Relaxed structures: AlGaPbBr6

A uniaxial stress strained AlGaPbBr6 along [11-20]. Positive strain is tensile. Indices refer to the conventional cell of the ordered crystal (R3). The atoms and the rest of the lattice relaxed, so that the only stress is the imposed one.

AlGaPbBr6 (R3), -0.5% uniaxial strain along [11-20], relaxed in r2SCAN+D3(BJ) (VASP):
9
Lattice="3.4238 -7.4325 -1.9815 0.0176 -7.4239 3.9613 -3.3888 -7.4162 -1.9816" pbc="T T T"
Br -1.116 -9.485 -2.055
Br 1.121 -12.759 -1.933
Pb 0.053 -22.079 0.008
Al 0.037 -16.229 -0.005
Ga 0.033 -13.794 -0.007
Br -2.182 -12.764 0.02
Br 2.35 -9.501 0.034
Br 1.149 -12.774 1.914
Br -1.165 -9.477 2.016

AlGaPbBr6 (R3), -0.5% uniaxial strain along [11-20], relaxed in rev-vdW-DF2 (VASP):
9
Lattice="3.4295 -7.3936 -1.9849 0.0179 -7.3846 3.9671 -3.3938 -7.3771 -1.985" pbc="T T T"
Br -1.111 -9.45 -2.031
Br 1.16 -12.677 -1.946
Pb 0.054 -21.956 0.006
Al 0.037 -16.164 -0.006
Ga 0.034 -13.715 -0.007
Br -2.21 -12.68 -0.008
Br 2.326 -9.463 0.026
Br 1.141 -12.69 1.953
Br -1.146 -9.442 1.998

AlGaPbBr6 (R3), +0.5% uniaxial strain along [11-20], relaxed in r2SCAN+D3(BJ) (VASP):
9
Lattice="3.4165 -7.4054 -1.9722 -0.0238 -7.4163 3.9434 -3.4646 -7.4278 -1.9725" pbc="T T T"
Br -1.181 -9.483 -2.04
Br 1.049 -12.766 -1.932
Pb -0.074 -22.056 -0.014
Al -0.049 -16.213 0.006
Ga -0.044 -13.778 0.008
Br -2.264 -12.755 0.018
Br 2.333 -9.455 0.032
Br 1.094 -12.737 1.9
Br -1.246 -9.496 2.015

AlGaPbBr6 (R3), +0.5% uniaxial strain along [11-20], relaxed in rev-vdW-DF2 (VASP):
9
Lattice="3.4289 -7.3684 -1.9748 -0.0171 -7.377 3.9519 -3.4629 -7.3844 -1.9747" pbc="T T T"
Br -1.166 -9.442 -2.015
Br 1.1 -12.673 -1.939
Pb -0.052 -21.929 -0.006
Al -0.036 -16.147 0.005
Ga -0.033 -13.699 0.007
Br -2.282 -12.67 -0.006
Br 2.318 -9.429 0.025
Br 1.095 -12.661 1.946
Br -1.218 -9.45 1.997

AlGaPbBr6 (R3), +1% uniaxial strain along [11-20], relaxed in r2SCAN+D3(BJ) (VASP):
9
Lattice="3.4204 -7.3936 -1.9673 -0.0368 -7.4118 3.9378 -3.4949 -7.4286 -1.9678" pbc="T T T"
Br -1.204 -9.477 -2.034
Br 1.025 -12.761 -1.929
Pb -0.113 -22.041 -0.018
Al -0.077 -16.202 0.012
Ga -0.069 -13.768 0.015
Br -2.292 -12.748 0.021
Br 2.336 -9.44 0.031
Br 1.079 -12.723 1.898
Br -1.277 -9.497 2.017

AlGaPbBr6 (R3), +1% uniaxial strain along [11-20], relaxed in rev-vdW-DF2 (VASP):
9
Lattice="3.4242 -7.3543 -1.9699 -0.039 -7.3734 3.9428 -3.5019 -7.3907 -1.9698" pbc="T T T"
Br -1.198 -9.44 -2.006
Br 1.062 -12.677 -1.938
Pb -0.119 -21.918 -0.016
Al -0.081 -16.139 0.012
Ga -0.074 -13.691 0.014
Br -2.327 -12.667 -0.008
Br 2.308 -9.406 0.024
Br 1.065 -12.641 1.938
Br -1.259 -9.46 1.998

AlGaPbBr6 (R3), +1% uniaxial strain along [11-20], other dimensions held, relaxed in r2SCAN+D3(BJ) (VASP):
9
Lattice="3.4577 -7.4206 -1.9765 0 -7.4206 3.953 -3.4577 -7.4206 -1.9765" pbc="T T T"
Br -1.169 -9.479 -2.054
Br 1.089 -12.768 -1.934
Pb -0.001 -22.067 -0.011
Al -0.004 -16.221 0.005
Ga 0.003 -13.787 0.006
Br -2.216 -12.759 0.028
Br 2.383 -9.477 0.031
Br 1.154 -12.759 1.901
Br -1.239 -9.487 2.027

AlGaPbBr6 (R3), +1% uniaxial strain along [11-20], other dimensions held, relaxed in rev-vdW-DF2 (VASP):
9
Lattice="3.463 -7.3806 -1.9796 0 -7.3806 3.9592 -3.463 -7.3806 -1.9796" pbc="T T T"
Br -1.16 -9.439 -2.027
Br 1.129 -12.68 -1.945
Pb -0.001 -21.94 -0.009
Al -0.003 -16.155 0.004
Ga 0.002 -13.707 0.004
Br -2.249 -12.676 -0.002
Br 2.358 -9.443 0.024
Br 1.141 -12.676 1.943
Br -1.218 -9.447 2.007
